Relaxed structures from a DFT study of interstitial H in amorphous In-Ga-Zn oxide (In:Ga:Zn = 2:2:1)

They can include metastable forms and reference structures, such as a clean host or a free molecule. Learned potentials proposed many of the starting structures, and made any amorphous part.

A periodic cell (Ga28HIn28O98Zn14, charge -1), relaxed in HSE06:
169
Lattice="12.9176 0 0 0 12.9176 0 0 0 12.9176" pbc="T T T"
O 4.927 0.775 0.143
O 0.855 11.287 0.216
Ga 8.557 11.576 0.207
Ga 9.209 3.487 0.364
O 3.872 3.754 0.647
Ga 1.472 6.54 0.565
In 1.143 0.357 0.685
In 4.369 5.818 0.683
In 9.171 6.552 0.664
O 1.992 8.367 0.678
Ga 11.762 11.003 0.881
O 7.693 0.045 1.034
O 10.688 2.351 1.011
In 12.246 3.915 0.973
O 12.56 6.45 1.048
O 9.886 10.692 1.098
O 11.86 12.893 1.097
O 0.721 2.265 1.3
Ga 3.784 9.323 1.267
O 10.196 4.817 1.389
O 4.913 7.783 1.387
O 4.817 11.082 1.447
O 7.73 2.825 1.466
Ga 6.704 7.977 1.586
Zn 4.193 0.11 1.822
In 2.256 3.627 1.944
O 2.548 5.822 1.946
O 7.586 6.439 2.217
O 10.186 7.683 2.221
Zn 1.156 9.169 2.343
O 2.369 0.199 2.412
Zn 9.314 9.382 2.373
O 12.422 10.185 2.44
O 7.334 9.381 2.565
In 6.994 4.336 2.685
O 5.14 5.147 2.746
Ga 11.791 6.943 2.725
In 7.565 1.141 2.815
O 0.422 4.404 2.79
O 2.928 9.718 2.817
In 11.428 1.21 2.867
O 5.599 0.373 3.138
In 6.113 11.048 3.056
Zn 10.126 4.54 3.312
O 9.469 0.598 3.386
O 0.358 7.723 3.623
O 3.198 2.604 3.705
Ga 2.019 1.174 3.922
O 11.042 2.983 3.861
O 9.938 10.435 3.934
In 1.677 6.104 3.981
O 11.446 5.745 4.12
Zn 8.124 6.815 4.082
Ga 11.854 10.658 4.099
O 6.848 2.658 4.183
O 8.41 4.801 4.175
O 3.409 7.234 4.211
O 0.286 1.767 4.261
Zn 5.038 1.841 4.287
Ga 4.85 6.148 4.265
O 7.496 11.747 4.422
O 11.925 12.465 4.432
Ga 12.668 3.698 4.458
Ga 9.29 12.112 4.477
O 6.27 7.23 4.72
In 3.476 9.247 4.772
O 5.064 10.553 4.796
O 1.429 4.354 5.142
O 9.348 7.45 5.327
O 1.595 9.891 5.36
O 1.92 0.375 5.63
O 11.738 9.684 5.648
Zn 3.186 3.532 5.693
O 4.503 5.045 5.748
In 9.481 9.389 5.73
Ga 0.006 0.443 5.789
In 8.121 3.51 5.8
Zn 10.586 5.968 5.921
In 0.261 8.235 6.022
O 4.417 1.867 6.115
O 1.593 6.675 6.25
In 6.368 11.304 6.212
O 9.599 11.81 6.242
O 11.971 4.16 6.343
Ga 6.169 7.946 6.398
O 9.477 2.092 6.5
O 7.382 9.362 6.617
O 6.853 0.364 6.707
O 4.41 8.463 6.761
O 9.21 4.914 6.982
Ga 1.452 10.653 7.044
O 12.236 1.466 7.202
O 6.464 3.598 7.184
O 11.773 7.021 7.154
O 0.057 11.873 7.186
In 3.172 0.619 7.314
Ga 10.976 2.896 7.263
In 0.828 4.931 7.277
Zn 11.155 11.144 7.342
Ga 5.921 1.85 7.383
Ga 5.378 5.113 7.371
O 6.678 6.474 7.459
In 8.904 0.363 7.603
O 2.447 3.529 7.556
O 2.919 11.489 7.723
In 2.894 7.452 7.836
O 1.336 8.987 7.849
O 10.026 9.569 7.75
O 5.683 11.004 8.175
Ga 8.261 5.778 8.293
Ga 10.717 7.929 8.314
O 4.782 1.081 8.631
In 8.045 9.426 8.692
O 4.427 5.885 8.762
O 9.033 7.363 8.77
O 8.133 11.551 8.822
O 10.671 12.478 8.797
O 7.65 1.509 8.879
In 12.581 0.357 9.02
O 1.875 1.059 9.031
O 10.46 3.137 9.047
O 1.688 6.179 8.985
In 4.003 10.276 9.018
Ga 1.957 2.938 9.209
O 0.286 3.718 9.185
In 6.355 12.699 9.256
O 7.724 4.702 9.716
O 11.672 8.555 9.729
Zn 8.626 2.9 9.802
O 3.759 8.377 9.771
Zn 5.392 7.171 10.069
O 6.638 8.667 10.068
Zn 9.531 11.648 10.148
In 0.402 7.272 10.245
Ga 11.811 3.301 10.302
Zn 3.151 5.442 10.273
O 0.769 11.888 10.258
O 3.86 11.745 10.529
Ga 2.366 12.814 10.494
O 2.925 3.555 10.623
O 9.122 9.667 10.726
O 12.091 1.503 10.795
O 1.396 9.078 10.859
O 6.59 12.709 11.232
Ga 10.688 8.842 11.274
Ga 6.825 4.688 11.371
Ga 0.534 10.536 11.494
O 6.026 3.004 11.555
O 5.47 5.908 11.63
Ga 2.935 8.456 11.618
Ga 7.546 9.082 11.61
O 8.945 2.29 11.79
O 11.443 4.189 11.86
O 2.871 6.591 11.948
O 9.63 12.375 11.859
O 2.367 0.969 11.962
In 4.018 2.404 12.025
Zn 11.889 6.107 11.973
O 10.341 7.258 12.037
H 1.554 4.264 12.107
O 11.749 10.108 12.095
In 10.76 1.06 12.326
In 5.198 11.564 12.299
O 4.096 9.643 12.363
In 7.027 1.412 12.457
O 8.151 4.9 12.629
O 7.111 10.533 12.611
O 1.157 4.657 12.895
O 7.639 7.853 12.912
